Relaxed structures from a DFT study of these cases:
- the reaction O-H* + Hf(NMe2)4 → O-Hf(NMe2)3* + HNMe2 (Hf(NMe2)4 = tetrakis(dimethylamido)hafnium) at a full inhibitor layer of bis(dimethylamino)dimethylsilane (bound by SiMe2(NMe2)2 + H* → SiC4H12N* + C2H7N; 2.0 per nm²), less one molecule per cell, on amorphous TiO2 with 4.1 OH per nm²
- the reaction O-[C4H12NSi]* + Hf(NMe2)4 → O-Hf(NMe2)3* + [C4H12NSi]NMe2* (Hf(NMe2)4 = tetrakis(dimethylamido)hafnium) at a full inhibitor layer of bis(dimethylamino)dimethylsilane (bound by SiMe2(NMe2)2 + H* → SiC4H12N* + C2H7N; 2.0 per nm²), less one molecule per cell, on amorphous TiO2 with 4.1 OH per nm²
- the reaction O-[C4H12NSi]* + Hf(NMe2)4 → O-Hf(NMe2)3* + [C4H12NSi]NMe2* (Hf(NMe2)4 = tetrakis(dimethylamido)hafnium) at a full inhibitor layer of bis(dimethylamino)dimethylsilane (bound by SiMe2(NMe2)2 + H* → SiC4H12N* + C2H7N; 2.0 per nm²) on amorphous TiO2 with 4.1 OH per nm²
- the reaction O-H* + Hf(NMe2)4 → O-Hf(NMe2)3* + HNMe2 (Hf(NMe2)4 = tetrakis(dimethylamido)hafnium) at a full inhibitor layer of bis(dimethylamino)dimethylsilane (bound by SiMe2(NMe2)2 + H* → SiC4H12N* + C2H7N; 2.0 per nm²) on amorphous TiO2 with 4.1 OH per nm²
- tetrakis(dimethylamido)hafnium adsorbed on a full inhibitor layer of bis(dimethylamino)dimethylsilane (bound by SiMe2(NMe2)2 + H* → SiC4H12N* + C2H7N; 2.0 per nm²) on amorphous TiO2 with 4.1 OH per nm²
- tetrakis(dimethylamido)hafnium adsorbed on a full inhibitor layer of bis(dimethylamino)dimethylsilane (bound by SiMe2(NMe2)2 + H* → SiC4H12N* + C2H7N; 2.0 per nm²), less one molecule per cell, on amorphous TiO2 with 4.1 OH per nm²

They can include metastable forms and reference structures, such as a clean host or a free molecule. Learned potentials proposed many of the starting structures, and made any amorphous part.

A slab (C20H63HfN7O75Si3Ti36), relaxed in r2SCAN+rVV10 with the first 47 atoms held:
205
Lattice="13 0 0 -6.5 11.2583 0 0 0 32.5" pbc="T T F"
O 7.145 3.862 6
O -3.152 5.491 6.403
O 4.19 3.112 6.476
O 3.922 0.177 6.751
Ti 8.773 4.061 6.781
O -2.293 8.465 6.923
O 9.6 2.466 7.042
Ti 5.65 3.967 7.07
Ti -2.344 6.75 7.476
Ti 3.905 1.723 7.724
O 5.365 5.664 7.66
Ti -2.189 10.043 7.885
O -0.652 6.258 7.987
Ti 9.406 1.253 8.396
O 8.118 4.448 8.43
O 4.618 8.38 8.356
O 4.009 11.092 8.418
O 5.609 2.754 8.466
O 7.615 0.843 8.588
O 2.293 1.978 8.579
O -0.467 9.516 8.633
O -3.709 9.711 8.83
Ti 5.281 6.845 9.042
O 4.681 0.531 9.054
O -3.212 6.684 9.059
O 7.301 7.459 9.077
O 1.489 4.777 9.332
O 6.505 10.214 9.358
Ti 4.756 9.804 9.48
Ti 6.247 1.338 9.596
Ti 8.244 5.801 9.605
Ti 0.101 5.889 9.558
Ti -5.105 9.102 9.731
O 9.809 2.031 9.945
O 3.756 6.204 9.909
Ti 1.299 1.832 10.098
Ti 0.307 9.35 10.187
O 2.165 9.78 10.227
O -0.526 1.768 10.281
O 6.402 5.481 10.282
O 0.693 7.411 10.531
Ti 2.87 4.807 10.566
O -1.097 5.112 10.661
O 4.293 3.589 10.766
O 5.373 8.192 10.752
O -0.17 11.157 10.923
O 1.778 0.325 10.963
O 6.789 2.598 11.045
Ti 10.985 1.415 11.197
O 8.918 5.046 11.155
O 1.81 3.078 11.34
O 4.405 10.721 11.26
O -4.462 8.73 11.428
O -1.343 8.962 11.356
Ti 5.802 4.268 11.451
Ti -2.436 4.944 11.841
Ti 2.68 10.121 11.954
O 8.804 0.705 12.143
O 1.958 5.504 12.112
O 10.698 3.054 12.17
Ti 1.495 7.298 12.317
Ti -2.892 8.553 12.259
O 4.675 5.597 12.401
Ti 5.061 7.514 12.354
O 3.136 8.11 12.384
O 0.97 9.338 12.437
O -2.43 6.765 12.502
Ti 7.456 1.821 12.623
Ti 2.182 0.067 12.722
Ti -0.72 10.348 12.73
O -2.708 10.491 12.794
O 6.798 6.955 12.962
O 11.938 1.182 13.088
Ti 1.916 3.394 13.207
O 6.345 3.896 13.312
O 6.245 0.78 13.415
O 5.493 8.962 13.48
O 2.272 1.636 13.554
O -5.567 10.356 13.625
O -2.077 4.796 13.804
O 0.442 6.942 13.843
Ti -1.43 2.995 13.879
H 0.099 6.034 13.867
O 0.314 3.593 13.979
O -3.775 8.189 13.98
Ti 7.311 8.331 13.966
O 3.555 10.481 14
Ti 5.474 10.825 13.96
O 8.404 2.589 14.069
Ti 4.788 4.966 14.227
O 3.261 4.025 14.265
O -0.894 9.396 14.255
Ti -2.917 6.471 14.398
O 4.358 6.651 14.808
H 7.134 0.28 14.9
Ti 7.506 4.139 14.998
O 8.576 5.572 14.969
O 10.796 2.432 15.388
O 7.921 0.263 15.474
O 1.563 8.762 15.475
O -1.809 7.115 15.576
Ti 2.798 10.002 15.615
H 5.174 0.137 15.733
Ti 9.06 1.831 15.715
O 5.927 4.674 15.681
H 1.633 5.581 15.674
O 6.811 7.942 15.651
Ti -0.282 8.328 15.654
O 5.857 11.224 15.661
H 5.808 1.796 15.849
H -3.678 10.76 15.776
H 1.984 1.757 15.858
H -0.565 4.994 15.995
H 4.093 1.502 16.068
Ti 5.135 7.531 16.229
H -3.617 9.057 16.235
C 5.087 1.08 16.269
H 0.568 2.613 16.441
O 4.16 9.021 16.419
O 8.165 3.137 16.484
H 2.396 6.902 16.542
C -3.779 10.07 16.613
C 1.273 1.816 16.681
C 1.747 6.041 16.655
O 9.788 0.322 16.809
H 10.745 0.322 16.939
Si 0.364 0.232 16.977
C -0.476 5.285 17.04
N 0.407 6.475 17.142
O -0.6 9.333 17.055
N -5.067 10.196 17.25
H 2.212 5.299 17.319
H -2.958 10.297 17.309
H -1.474 5.497 17.416
H 1.82 2.099 17.586
H -0.05 4.441 17.59
N 5.306 0.895 17.684
H 7.21 5.266 17.696
H 7.933 8.165 17.776
O 5.17 6.774 17.883
H -2.178 7.651 17.86
H 5.759 2.932 18.006
H 4.055 2.51 18.224
C 7.654 9.136 18.192
H 7.697 1.66 18.442
C 5.084 2.149 18.381
H 8.808 5.499 18.407
H 6.591 9.1 18.426
C 12.304 0.417 18.509
H 11.748 1.359 18.503
C 7.768 5.223 18.629
H 2.95 7.467 18.599
H 2.046 8.984 18.609
H 5.095 10.864 18.682
Si 0.557 7.003 18.848
Hf -0.707 10.504 18.764
C -2.143 7.586 18.946
H 2.76 0.077 18.994
H 7.771 4.179 18.973
C 2.105 7.985 19.05
H -4.805 9.266 19.14
H 9.196 1.146 19.229
H -2.39 6.563 19.256
H -0.017 0.446 19.367
C 8.108 1.232 19.353
H 4.317 4.387 19.426
H -2.902 8.25 19.367
H 5.247 2.042 19.457
H 1.318 4.718 19.454
Si 5.518 6.556 19.477
N -0.816 7.99 19.464
N 7.182 6.127 19.598
N 1.014 11.194 19.637
C 0.627 5.444 19.887
H 4.623 8.818 19.938
C 3.06 0.142 20.04
H -0.348 4.956 19.972
C 4.372 5.229 20.118
H 2.331 8.106 20.11
H 7.925 1.938 20.18
H 3.001 1.202 20.342
H 3.36 5.609 20.27
N -2.11 10.872 20.252
C 5.257 8.117 20.485
H -4.194 10.863 20.64
H 6.198 8.626 20.703
H 2.711 10.461 20.669
C 1.637 10.651 20.824
H 0.978 5.66 20.898
C 7.804 6.04 20.901
H 8.86 6.332 20.85
C -0.894 7.864 20.938
H 4.728 4.85 21.081
H 1.181 9.709 21.13
H -1.192 6.854 21.241
H 7.769 5.018 21.314
H -1.638 8.57 21.305
H 4.758 7.903 21.434
H 0.066 8.088 21.405
H 7.312 6.706 21.613
C -1.738 11.071 21.637
H 8.052 0.09 21.672
H 4.756 0.883 21.907
H -0.74 10.688 21.852
H -2.44 10.571 22.326

A slab (C16H52HfN6O75Si2Ti36), relaxed in r2SCAN+rVV10 with the first 47 atoms held:
188
Lattice="13 0 0 -6.5 11.2583 0 0 0 30" pbc="T T F"
O 7.145 3.862 6
O -3.152 5.491 6.403
O 4.19 3.112 6.476
O 3.922 0.177 6.751
Ti 8.773 4.061 6.781
O -2.293 8.465 6.923
O 9.6 2.466 7.042
Ti 5.65 3.967 7.07
Ti -2.344 6.75 7.475
Ti 3.905 1.723 7.724
O 5.365 5.664 7.66
Ti -2.189 10.043 7.885
O -0.652 6.258 7.987
Ti 9.406 1.253 8.396
O 8.118 4.448 8.43
O 4.618 8.38 8.356
O 4.009 11.092 8.418
O 5.609 2.754 8.466
O 7.615 0.843 8.588
O 2.293 1.978 8.579
O -0.467 9.516 8.633
O -3.709 9.711 8.83
Ti 5.281 6.845 9.042
O 4.681 0.531 9.054
O -3.212 6.684 9.059
O 7.301 7.459 9.077
O 1.489 4.777 9.332
O 6.505 10.214 9.357
Ti 4.756 9.804 9.48
Ti 6.247 1.338 9.596
Ti 8.244 5.801 9.605
Ti 0.101 5.889 9.558
Ti -5.105 9.102 9.731
O 9.809 2.031 9.945
O 3.756 6.204 9.909
Ti 1.299 1.832 10.098
Ti 0.307 9.35 10.187
O 2.165 9.78 10.227
O -0.526 1.768 10.281
O 6.402 5.481 10.282
O 0.693 7.411 10.531
Ti 2.87 4.807 10.566
O -1.097 5.112 10.661
O 4.293 3.589 10.766
O 5.373 8.192 10.752
O -0.17 11.157 10.923
O 1.778 0.325 10.963
O 6.795 2.56 11.111
Ti 10.984 1.421 11.198
O 8.894 5.036 11.16
O 1.799 3.087 11.339
O -1.369 8.973 11.276
O 4.391 10.729 11.257
Ti 5.815 4.229 11.419
O -4.377 8.763 11.422
Ti -2.455 4.95 11.83
Ti 2.674 10.138 11.949
O 1.932 5.52 12.096
O 8.801 0.734 12.177
O 10.682 3.051 12.15
O 4.652 5.6 12.294
Ti 1.502 7.308 12.305
O 3.115 8.144 12.317
Ti -2.817 8.587 12.317
Ti 5.056 7.522 12.364
O 0.94 9.35 12.426
O -2.449 6.766 12.505
Ti 2.172 0.091 12.721
Ti -0.715 10.418 12.66
O -2.671 10.62 12.722
Ti 7.506 1.853 12.754
O 6.779 6.96 12.991
O 11.904 1.193 13.118
Ti 1.806 3.407 13.209
O 6.225 3.885 13.33
O 6.32 0.716 13.522
O 5.481 8.991 13.453
O 2.134 1.661 13.574
O -5.57 10.349 13.589
O -2.217 4.753 13.781
Ti -1.528 2.989 13.897
O 0.505 6.887 13.892
O 0.201 3.64 13.989
H 0.217 5.963 13.969
O -3.803 8.179 14.034
Ti 7.302 8.349 14
O -1.142 9.142 13.986
O 3.534 10.504 13.985
Ti 5.479 10.818 13.958
Ti 4.651 5.048 14.1
O 8.344 2.656 14.201
O 3.153 4.059 14.24
Ti -2.975 6.441 14.393
O 4.188 6.775 14.499
Ti 7.336 4.235 14.942
O 8.567 5.526 15.075
H 7.121 0.436 15.179
O 1.417 8.936 15.283
H -2.929 10.398 15.284
O 10.676 2.441 15.421
Ti -0.334 8.241 15.359
O 5.838 5.115 15.533
O -1.748 6.92 15.515
H 2.902 0.75 15.629
Ti 2.777 10.038 15.58
O 6.736 7.964 15.661
O 5.937 11.103 15.671
O 7.896 0.375 15.766
Ti 9.032 1.927 16.087
Ti 5.031 7.395 16.054
C -3.324 11.05 16.07
H 2 5.728 16.229
H 1.328 2.199 16.318
O 4.039 8.908 16.297
H 4.875 2.779 16.381
O 7.518 3.17 16.482
H -0.206 4.976 16.62
H 10.916 0.301 16.685
H -3.566 8.52 16.71
N -4.459 10.427 16.73
O 9.947 0.281 16.753
H 2.51 7.337 16.751
H -2.503 11.216 16.779
H 3.568 3.87 16.872
O -0.732 9.135 16.928
C 1.916 6.475 17.025
Si -5.965 11.194 16.955
H 9.685 4.57 17.12
C 0.76 1.776 17.15
H -0.211 2.278 17.156
C 4.313 3.15 17.241
N 0.517 6.866 17.182
C -4.068 9.201 17.405
H -1.831 3.708 17.526
C -0.271 5.667 17.466
H -1.315 5.92 17.612
O 4.92 6.541 17.637
H 3.749 2.302 17.657
H 5.161 5.582 17.743
H -4.932 8.686 17.816
C 10.15 3.917 17.862
H 2.323 6.045 17.946
H 7.804 5.959 17.859
N 9.407 2.658 18.028
H 1.286 2.025 18.076
Si 0.074 8.328 18.108
N 5.191 3.737 18.234
H 6.038 9.32 18.24
H -3.357 9.418 18.215
H 2.515 8.917 18.26
H 0.108 5.15 18.359
C 6.187 10.388 18.405
H 1.464 10.323 18.486
H 5.225 0.956 18.61
Hf 7.218 3.295 18.575
H 5.201 10.81 18.602
H 11.162 1.671 18.697
C 1.577 9.257 18.706
H 10.198 4.461 18.814
C 7.899 6.126 18.941
C 10.129 1.856 19.012
H 8.897 6.558 19.112
H 9.635 0.901 19.175
H 3.6 4.742 19.218
H 7.147 6.883 19.201
H -2.003 7.48 19.165
H 6.795 10.509 19.306
C 4.426 4.05 19.437
C -1.062 7.905 19.519
C 5.725 0.771 19.562
H -0.439 10.984 19.557
N 7.7 4.902 19.697
N 6.837 1.68 19.755
H 1.685 9.154 19.789
H 3.986 3.145 19.885
H 10.181 2.398 19.966
H -1.3 8.805 20.09
H 5.06 4.528 20.187
H -0.597 7.19 20.203
H 4.979 0.866 20.366
H 7.968 0.385 20.998
C 7.529 1.395 20.994
C 7.743 5.133 21.121
H 8.342 2.103 21.171
H 8.731 5.494 21.444
H 7.006 5.892 21.423
H 7.522 4.217 21.672
H 6.845 1.457 21.855

A slab (C16H52HfN6O75Si2Ti36), relaxed in r2SCAN+rVV10 with the first 47 atoms held:
188
Lattice="13 0 0 -6.5 11.2583 0 0 0 30" pbc="T T F"
O 7.145 3.862 6
O -3.152 5.491 6.403
O 4.19 3.112 6.476
O 3.922 0.177 6.751
Ti 8.773 4.061 6.781
O -2.293 8.465 6.923
O 9.6 2.466 7.042
Ti 5.65 3.967 7.07
Ti -2.344 6.75 7.475
Ti 3.905 1.723 7.724
O 5.365 5.664 7.66
Ti -2.189 10.043 7.885
O -0.652 6.258 7.987
Ti 9.406 1.253 8.396
O 8.118 4.448 8.43
O 4.618 8.38 8.356
O 4.009 11.092 8.418
O 5.609 2.754 8.466
O 7.615 0.843 8.588
O 2.293 1.978 8.579
O -0.467 9.516 8.633
O -3.709 9.711 8.83
Ti 5.281 6.845 9.042
O 4.681 0.531 9.054
O -3.212 6.684 9.059
O 7.301 7.459 9.077
O 1.489 4.777 9.332
O 6.505 10.214 9.357
Ti 4.756 9.804 9.48
Ti 6.247 1.338 9.596
Ti 8.244 5.801 9.605
Ti 0.101 5.889 9.558
Ti -5.105 9.102 9.731
O 9.809 2.031 9.945
O 3.756 6.204 9.909
Ti 1.299 1.832 10.098
Ti 0.307 9.35 10.187
O 2.165 9.78 10.227
O -0.526 1.768 10.281
O 6.402 5.481 10.282
O 0.693 7.411 10.531
Ti 2.87 4.807 10.566
O -1.097 5.112 10.661
O 4.293 3.589 10.766
O 5.373 8.192 10.752
O -0.17 11.157 10.923
O 1.778 0.325 10.963
O 6.791 2.557 11.097
Ti 10.98 1.434 11.205
O 8.902 5.041 11.159
O 1.799 3.09 11.332
O -1.342 8.962 11.293
O 4.397 10.74 11.261
Ti 5.819 4.23 11.423
O -4.402 8.739 11.413
Ti -2.45 4.951 11.832
Ti 2.674 10.154 11.948
O 1.933 5.508 12.109
O 8.787 0.736 12.174
O 10.668 3.057 12.177
O 4.667 5.576 12.336
Ti 1.499 7.308 12.306
O 3.119 8.12 12.336
Ti -2.834 8.587 12.272
Ti 5.053 7.495 12.355
O 0.952 9.343 12.431
O -2.43 6.777 12.487
Ti 2.192 0.103 12.712
Ti -0.703 10.399 12.684
O -2.662 10.595 12.694
Ti 7.48 1.861 12.755
O 6.797 6.962 12.941
O 11.878 1.205 13.145
Ti 1.816 3.435 13.201
O 6.292 3.865 13.302
O 6.314 0.72 13.528
O 2.143 1.677 13.547
O 5.481 8.968 13.459
O -5.577 10.348 13.532
O -2.192 4.782 13.789
Ti -1.533 3.011 13.931
O 0.473 6.89 13.882
Ti 7.319 8.343 13.939
Ti 5.502 10.813 13.934
O 0.204 3.643 13.976
H 0.189 5.964 13.955
O -3.775 8.223 13.987
O 3.547 10.487 13.953
O -1.069 9.215 14.081
O 8.335 2.591 14.24
Ti 4.71 4.975 14.156
O 3.167 4.047 14.257
Ti -2.957 6.48 14.366
O 4.314 6.712 14.586
O 8.506 5.643 14.918
Ti 7.434 4.215 14.95
H -3.253 10.164 15.021
H 7.153 0.422 15.173
O 1.462 8.894 15.277
H 3.02 0.629 15.436
Ti -0.295 8.215 15.408
O 10.685 2.563 15.505
O -1.786 6.98 15.547
Ti 2.779 10.049 15.545
O 5.844 4.814 15.609
O 6.787 8.015 15.631
O 6.008 11.138 15.635
O 7.917 0.368 15.779
C -3.329 10.885 15.836
H 2.061 5.649 16.039
Ti 9.067 1.906 16.131
H 1.533 2.264 16.141
Ti 5.082 7.522 16.074
H -0.151 4.781 16.331
O 4.043 8.967 16.326
H -2.362 10.858 16.346
H 4.669 1.923 16.426
H 11.047 0.271 16.472
O 10.083 0.285 16.63
O 7.933 3.4 16.564
H 2.507 7.209 16.742
H -3.781 8.503 16.828
N -4.389 10.521 16.757
Si 0.625 0.078 16.901
H -0.056 2.447 16.879
C 1.934 6.302 16.907
C 0.895 1.916 16.957
N 0.516 6.636 17.072
O -0.56 9.012 17.065
C -0.247 5.392 17.233
H 5.956 1.063 17.293
C 5.052 1.671 17.428
H -1.303 5.599 17.39
H 8.904 5.531 17.502
C -4.037 9.328 17.502
H 3.593 3.884 17.569
H 7.844 6.925 17.575
O 5.079 6.676 17.66
H 2.335 5.789 17.788
H 4.301 1.028 17.912
H 1.375 2.198 17.897
H 5.753 6.003 17.908
H 0.141 4.806 18.077
H -4.857 9.005 18.138
H -3.155 9.521 18.127
N 5.311 2.851 18.21
H 10.255 3.671 18.22
C 8.327 6.158 18.187
Si 0.108 7.988 18.163
N 8.953 2 18.304
H 2.403 9.009 18.308
H 5.911 9.672 18.305
H 11.078 2.123 18.448
C 6.259 10.701 18.423
C 4.105 3.587 18.496
Hf 7.198 3.36 18.641
H 11.881 0.048 18.651
H 7.912 0.225 18.715
C 10.18 2.696 18.713
H 9.661 0.072 18.872
N 7.362 5.378 18.945
H 9.028 6.663 18.865
C 8.817 0.743 19.042
H -2.059 7.155 19.01
C 1.648 8.612 18.989
H 3.399 2.979 19.085
H 4.323 4.496 19.061
H -6.074 10.744 19.287
C -1.125 7.495 19.456
H 2.121 7.789 19.533
H 1.402 9.386 19.719
H 10.199 2.854 19.798
H 6.379 7.052 19.792
H 8.726 0.944 20.115
C 6.877 6.123 20.097
H -0.738 6.701 20.098
H -1.352 8.356 20.091
H 5.407 1.629 20.562
N 7.09 2.87 20.645
H 6.164 5.523 20.664
H 7.705 6.395 20.769
H 8.722 4.091 21.164
C 6.197 1.913 21.259
H 6.719 0.992 21.573
C 8.076 3.323 21.601
H 8.723 2.505 21.963
H 5.724 2.328 22.163
H 7.6 3.764 22.491

A slab (C8H28N2O75Si2Ti36), relaxed in r2SCAN+rVV10 with the first 47 atoms held:
151
Lattice="13 0 0 -6.5 11.2583 0 0 0 27.5" pbc="T T F"
O 7.145 3.862 6
O -3.152 5.491 6.403
O 4.19 3.112 6.476
O 3.922 0.177 6.751
Ti 8.773 4.061 6.781
O -2.293 8.465 6.923
O 9.6 2.466 7.042
Ti 5.65 3.967 7.069
Ti -2.344 6.75 7.476
Ti 3.905 1.723 7.724
O 5.365 5.664 7.66
Ti -2.189 10.043 7.885
O -0.652 6.258 7.987
Ti 9.406 1.253 8.396
O 8.118 4.448 8.43
O 4.618 8.38 8.356
O 4.009 11.092 8.418
O 5.609 2.754 8.466
O 7.615 0.843 8.588
O 2.293 1.978 8.579
O -0.467 9.516 8.633
O -3.709 9.711 8.83
Ti 5.281 6.845 9.042
O 4.681 0.531 9.054
O -3.212 6.684 9.059
O 7.301 7.459 9.077
O 1.489 4.777 9.332
O 6.505 10.214 9.357
Ti 4.756 9.804 9.48
Ti 6.247 1.338 9.596
Ti 8.244 5.801 9.605
Ti 0.101 5.889 9.558
Ti -5.105 9.102 9.731
O 9.809 2.031 9.945
O 3.756 6.204 9.909
Ti 1.299 1.832 10.098
Ti 0.307 9.35 10.187
O 2.165 9.78 10.227
O -0.526 1.768 10.281
O 6.402 5.481 10.282
O 0.693 7.411 10.531
Ti 2.87 4.807 10.566
O -1.097 5.112 10.661
O 4.293 3.589 10.766
O 5.373 8.192 10.752
O -0.17 11.157 10.923
O 1.778 0.325 10.963
O 6.78 2.577 11.074
Ti 10.989 1.42 11.197
O 8.896 5.029 11.152
O 1.804 3.088 11.332
O -1.365 8.975 11.308
O 4.392 10.724 11.267
Ti 5.804 4.263 11.446
O -4.41 8.739 11.417
Ti -2.458 4.943 11.828
Ti 2.677 10.122 11.95
O 10.693 3.049 12.147
O 1.954 5.51 12.108
O 8.774 0.708 12.156
Ti 1.503 7.304 12.309
Ti -2.864 8.573 12.301
O 4.684 5.598 12.368
Ti 5.082 7.515 12.371
O 3.125 8.124 12.362
O 0.947 9.334 12.427
O -2.462 6.764 12.5
Ti 2.168 0.103 12.726
Ti 7.446 1.818 12.665
Ti -0.738 10.373 12.676
O -2.699 10.572 12.746
O 6.812 7.007 12.966
O 11.928 1.199 13.102
Ti 1.855 3.435 13.195
O 6.312 3.901 13.326
O 6.246 0.742 13.465
O 5.455 8.981 13.504
O 2.149 1.678 13.565
O -5.586 10.359 13.573
O -2.228 4.752 13.782
Ti -1.468 3.003 13.879
O 0.485 6.871 13.874
O 0.248 3.696 13.951
H 0.225 5.938 13.951
O -3.782 8.212 14.022
Ti 7.313 8.38 14.002
O 3.521 10.531 14.023
Ti 5.461 10.831 13.97
O 8.361 2.593 14.119
O -1.056 9.209 14.085
O 3.218 4.051 14.242
Ti 4.761 4.955 14.195
Ti -2.99 6.44 14.381
O 4.372 6.693 14.663
H 7.078 0.346 14.991
Ti 7.456 4.145 15.045
O 8.473 5.604 14.988
O 1.469 8.853 15.319
O 10.772 2.432 15.391
Ti -0.305 8.189 15.411
H -2.891 10.464 15.389
O -1.774 6.927 15.511
O 7.85 0.329 15.587
Ti 2.719 10.061 15.606
H 2.929 0.821 15.677
O 5.844 4.646 15.693
O 6.766 8.033 15.677
O 5.918 11.13 15.667
Ti 9.04 1.873 15.783
H 1.209 2.31 16.107
Ti 5.041 7.596 16.115
C -3.322 11.129 16.147
H 2.166 5.836 16.185
H -0.007 4.774 16.339
O 4.008 9.032 16.434
O 8.155 3.195 16.534
O 9.798 0.361 16.839
H -3.665 8.583 16.776
N -4.492 10.52 16.761
Si 0.518 0.07 16.939
H 3.962 0.05 16.895
H 10.76 0.33 16.923
C 0.776 1.908 17.025
O -0.681 8.996 17.015
C 1.925 6.405 17.088
N 0.48 6.659 17.142
H 2.47 7.342 17.062
H -0.184 2.406 17.175
C -0.215 5.366 17.234
H -1.289 5.498 17.314
H 5.43 5.705 17.485
C -4.145 9.293 17.458
O 5.045 6.585 17.615
H 1.439 2.172 17.852
H -5.025 8.812 17.878
H 2.264 5.831 17.957
H 0.147 4.799 18.1
Si -0.103 7.989 18.182
H -3.431 9.502 18.265
H 5.814 9.658 18.367
H 2.104 9.117 18.471
C 6.153 10.69 18.462
H 11.777 0.034 18.719
H -2.334 7.083 18.743
C 1.292 8.777 19.116
C -1.462 7.421 19.307
H -6.161 10.743 19.311
H 0.918 9.647 19.662
H 1.724 8.085 19.844
H -1.78 8.246 19.948
H -1.135 6.604 19.955

A slab (C8H28N2O75Si2Ti36), relaxed in r2SCAN+rVV10 with the first 47 atoms held:
151
Lattice="13 0 0 -6.5 11.2583 0 0 0 27.5" pbc="T T F"
O 7.145 3.862 6
O -3.152 5.491 6.403
O 4.19 3.112 6.476
O 3.922 0.177 6.751
Ti 8.773 4.061 6.781
O -2.293 8.465 6.923
O 9.6 2.466 7.042
Ti 5.65 3.967 7.069
Ti -2.344 6.75 7.476
Ti 3.905 1.723 7.724
O 5.365 5.664 7.66
Ti -2.189 10.043 7.885
O -0.652 6.258 7.987
Ti 9.406 1.253 8.396
O 8.118 4.448 8.43
O 4.618 8.38 8.356
O 4.009 11.092 8.418
O 5.609 2.754 8.466
O 7.615 0.843 8.588
O 2.293 1.978 8.579
O -0.467 9.516 8.633
O -3.709 9.711 8.83
Ti 5.281 6.845 9.042
O 4.681 0.531 9.054
O -3.212 6.684 9.059
O 7.301 7.459 9.077
O 1.489 4.777 9.332
O 6.505 10.214 9.357
Ti 4.756 9.804 9.48
Ti 6.247 1.338 9.596
Ti 8.244 5.801 9.605
Ti 0.101 5.889 9.558
Ti -5.105 9.102 9.731
O 9.809 2.031 9.945
O 3.756 6.204 9.909
Ti 1.299 1.832 10.098
Ti 0.307 9.35 10.187
O 2.165 9.78 10.227
O -0.526 1.768 10.281
O 6.402 5.481 10.282
O 0.693 7.411 10.531
Ti 2.87 4.807 10.566
O -1.097 5.112 10.661
O 4.293 3.589 10.766
O 5.373 8.192 10.752
O -0.17 11.157 10.923
O 1.778 0.325 10.963
O 6.781 2.578 11.072
Ti 10.989 1.42 11.197
O 8.896 5.029 11.153
O 1.805 3.088 11.331
O -1.362 8.973 11.316
O 4.391 10.725 11.267
Ti 5.805 4.262 11.445
O -4.415 8.734 11.417
Ti -2.458 4.942 11.828
Ti 2.674 10.127 11.951
O 10.692 3.049 12.149
O 1.955 5.509 12.109
O 8.772 0.709 12.157
Ti 1.505 7.305 12.309
Ti -2.869 8.572 12.299
O 4.686 5.597 12.369
Ti 5.081 7.515 12.37
O 3.126 8.123 12.363
O 0.948 9.333 12.427
O -2.46 6.764 12.5
Ti 2.169 0.105 12.727
Ti 7.443 1.822 12.666
Ti -0.738 10.371 12.68
O -2.7 10.566 12.75
O 6.813 7.006 12.967
O 11.928 1.2 13.101
Ti 1.857 3.438 13.195
O 6.315 3.897 13.324
O 6.243 0.746 13.464
O 5.458 8.981 13.502
O 2.156 1.68 13.564
O -5.584 10.361 13.573
O -2.225 4.753 13.783
Ti -1.468 3.003 13.879
H 0.22 5.944 13.949
O 0.487 6.876 13.876
O 0.249 3.693 13.95
O -3.78 8.213 14.022
Ti 7.313 8.38 14.001
O 3.524 10.53 14.023
Ti 5.462 10.832 13.969
O 8.365 2.594 14.12
O -1.041 9.224 14.101
O 3.219 4.054 14.243
Ti 4.764 4.955 14.194
Ti -2.987 6.442 14.381
O 4.374 6.694 14.664
H 7.083 0.345 14.983
Ti 7.46 4.145 15.045
O 8.478 5.603 14.988
O 1.476 8.85 15.329
O 10.773 2.431 15.392
Ti -0.298 8.189 15.421
H -2.899 10.4 15.403
O -1.769 6.929 15.51
O 7.854 0.327 15.581
Ti 2.724 10.061 15.609
H 2.942 0.772 15.659
O 5.848 4.646 15.691
O 6.766 8.03 15.675
O 5.92 11.134 15.664
Ti 9.043 1.872 15.783
H 1.279 2.293 16.087
Ti 5.043 7.592 16.117
C -3.322 11.085 16.146
H 2.182 5.849 16.184
H 0.018 4.772 16.316
O 4.016 9.033 16.436
O 8.158 3.195 16.534
O 9.793 0.358 16.845
H -3.705 8.555 16.814
N -4.502 10.505 16.769
H 3.963 0.011 16.892
Si 0.521 0.081 16.933
H 10.753 0.324 16.949
C 0.808 1.914 16.995
O -0.679 8.987 17.029
H -0.149 2.43 17.105
C 1.932 6.409 17.09
N 0.486 6.652 17.138
H 2.472 7.349 17.074
C -0.201 5.354 17.215
H -1.277 5.479 17.287
H 5.434 5.7 17.482
C -4.178 9.282 17.484
O 5.048 6.579 17.616
H 1.446 2.181 17.841
H -5.068 8.819 17.905
H 2.272 5.83 17.957
H 0.158 4.781 18.079
Si -0.11 7.968 18.19
H -3.465 9.491 18.294
H 5.729 9.735 18.364
H 2.073 9.13 18.504
C 6.141 10.74 18.464
H 11.814 0.142 18.739
H -2.342 7.046 18.717
C 1.277 8.745 19.145
C -1.478 7.381 19.294
H -6.16 10.739 19.305
H 0.892 9.583 19.732
H 1.733 8.032 19.837
H -1.155 6.559 19.937
H -1.806 8.198 19.941
